Relaxed structures: P63/mmc Co(10-11) on Pnma PtGe(001)

4 cells of Co(10-11) on 2 of PtGe(001), with [01-1-1] along [100]; the film is strained by +0.3% and −4.8% in the plane and +2.5% along its normal. The learned potential PET-MAD placed the film on the substrate, for up to three pairs of terminations. DFT then relaxed up to 6 Å on each side of the interface, with the rest of the substrate held and the rest of the film rigid, and the same atoms of each slab alone.

The interface (56 Co, 16 Ge and 16 Pt atoms), relaxed in r2SCAN+rVV10:
88
Lattice="0 5.7568 0 -7.4256 0 0 0 0 38.4" pbc="T T F"
Ge -6.497 4.033 7.028
Ge -2.784 4.033 7.028
Pt -4.644 5.697 7.768
Pt -0.931 5.697 7.768
Pt -4.647 2.88 8.28
Pt -0.934 2.88 8.28
Ge -6.498 1.155 8.876
Ge -2.785 1.155 8.876
Ge -4.641 4.653 10.039
Ge -0.929 4.653 10.039
Pt -6.501 2.902 10.68
Pt -2.788 2.902 10.68
Pt -6.498 0.027 11.336
Pt -2.785 0.027 11.336
Ge -4.641 1.809 11.984
Ge -0.928 1.809 11.984
Ge -6.476 3.97 13.058
Ge -2.767 3.977 13.062
Pt -4.625 0.004 13.69
Pt -0.9 0.005 13.688
Pt -4.62 2.877 14.363
Pt -0.905 2.881 14.368
Ge -2.754 1.077 15.006
Ge -6.471 1.036 15.053
Ge -0.838 4.618 16.141
Ge -4.588 4.678 16.141
Pt -6.402 2.841 16.708
Pt -2.808 2.929 16.672
Pt -2.64 0.027 17.385
Pt -6.449 5.658 17.504
Ge -4.554 1.571 17.919
Ge -0.923 1.89 17.916
Co -2.549 4.275 19.427
Co -6.357 1.701 19.494
Co -0.838 0.121 19.6
Co -2.835 1.406 19.741
Co -4.509 3.172 19.666
Co -6.602 4.215 19.697
Co -4.652 5.582 19.728
Co -0.946 2.76 20.051
Co -6.455 0.177 21.431
Co -4.606 1.589 21.44
Co -2.784 3.058 21.539
Co -0.854 4.499 21.556
Co -3.039 5.479 21.562
Co -4.965 4.121 21.73
Co -1.226 1.175 21.774
Co -6.747 2.61 21.771
Co -4.843 0.104 23.382
Co -2.996 1.508 23.385
Co -1.136 2.962 23.405
Co -6.704 4.42 23.416
Co -7.057 1.07 23.668
Co -5.198 2.522 23.663
Co -3.358 3.975 23.66
Co -1.507 5.395 23.678
Co -3.284 0.026 25.299
Co -1.427 1.465 25.299
Co -6.996 2.904 25.299
Co -5.14 4.343 25.299
Co -5.501 0.972 25.621
Co -3.645 2.412 25.621
Co -1.788 3.851 25.621
Co -7.358 5.29 25.621
Co -7.307 1.387 27.23
Co -5.451 2.826 27.23
Co -3.595 4.266 27.23
Co -1.738 5.705 27.23
Co -3.956 0.895 27.552
Co -2.099 2.334 27.552
Co -0.243 3.773 27.552
Co -5.812 5.212 27.552
Co -5.762 1.309 29.161
Co -3.906 2.749 29.161
Co -2.049 4.188 29.161
Co -0.193 5.627 29.161
Co -2.41 0.817 29.483
Co -0.554 2.256 29.483
Co -6.123 3.695 29.483
Co -4.267 5.134 29.483
Co -4.217 1.232 31.092
Co -2.36 2.671 31.092
Co -0.504 4.11 31.092
Co -6.073 5.549 31.092
Co -0.865 0.739 31.413
Co -6.434 2.178 31.413
Co -4.578 3.617 31.413
Co -2.721 5.056 31.413

The slab of Pnma PtGe(001) alone (16 Ge and 16 Pt atoms), relaxed in r2SCAN+rVV10:
32
Lattice="0 5.7568 0 -7.4256 0 0 0 0 25.6" pbc="T T F"
Ge -6.497 4.033 7.228
Ge -2.784 4.033 7.228
Pt -4.644 5.697 7.967
Pt -0.931 5.697 7.967
Pt -4.647 2.88 8.48
Pt -0.934 2.88 8.48
Ge -6.498 1.155 9.076
Ge -2.785 1.155 9.076
Ge -4.641 4.653 10.239
Ge -0.929 4.653 10.239
Pt -6.501 2.902 10.879
Pt -2.788 2.902 10.879
Pt -6.498 0.027 11.535
Pt -2.785 0.027 11.535
Ge -4.641 1.809 12.184
Ge -0.928 1.809 12.184
Ge -6.51 4.026 13.306
Ge -2.774 4.026 13.306
Pt -4.641 0.048 13.876
Pt -0.928 0.026 13.961
Pt -4.642 2.908 14.521
Pt -0.929 2.873 14.577
Ge -6.459 1.155 15.235
Ge -2.824 1.155 15.235
Ge -0.929 4.708 16.476
Ge -4.642 3.955 16.779
Pt -6.85 2.775 17.134
Pt -2.435 2.775 17.134
Pt -6.181 5.756 17.399
Pt -3.103 5.756 17.399
Ge -0.93 1.163 18.384
Ge -4.643 1.736 18.469

The strained slab of P63/mmc Co(10-11) alone (56 Co atoms), relaxed in r2SCAN+rVV10:
56
Lattice="0 5.7568 0 -7.4256 0 0 0 0 25.6" pbc="T T F"
Co -1.056 0.361 6.899
Co -6.625 1.8 6.899
Co -4.769 3.24 6.899
Co -2.912 4.679 6.899
Co -3.331 1.375 7.155
Co -1.475 2.814 7.155
Co -7.044 4.253 7.155
Co -5.188 5.693 7.155
Co -6.924 0.268 8.822
Co -5.068 1.707 8.822
Co -3.211 3.146 8.822
Co -1.355 4.586 8.822
Co -1.74 1.241 9.054
Co -7.309 2.68 9.054
Co -5.453 4.12 9.054
Co -3.596 5.559 9.054
Co -5.364 0.174 10.727
Co -3.508 1.613 10.727
Co -1.652 3.052 10.727
Co -7.221 4.491 10.727
Co -0.185 1.153 11.005
Co -5.754 2.592 11.005
Co -3.898 4.031 11.005
Co -2.041 5.47 11.005
Co -3.839 0.117 12.639
Co -1.983 1.556 12.639
Co -0.126 2.995 12.639
Co -5.695 4.435 12.639
Co -6.057 1.064 12.961
Co -4.2 2.503 12.961
Co -2.344 3.942 12.961
Co -0.487 5.381 12.961
Co -2.294 0.039 14.57
Co -0.437 1.479 14.57
Co -6.006 2.918 14.57
Co -4.15 4.357 14.57
Co -4.511 0.986 14.892
Co -2.655 2.425 14.892
Co -0.798 3.864 14.892
Co -6.368 5.303 14.892
Co -6.317 1.401 16.5
Co -4.461 2.84 16.5
Co -2.605 4.279 16.5
Co -0.748 5.718 16.5
Co -2.966 0.908 16.822
Co -1.11 2.347 16.822
Co -6.679 3.786 16.822
Co -4.822 5.226 16.822
Co -4.772 1.323 18.431
Co -2.916 2.762 18.431
Co -1.059 4.201 18.431
Co -6.629 5.641 18.431
Co -1.421 0.83 18.753
Co -6.99 2.269 18.753
Co -5.133 3.709 18.753
Co -3.277 5.148 18.753
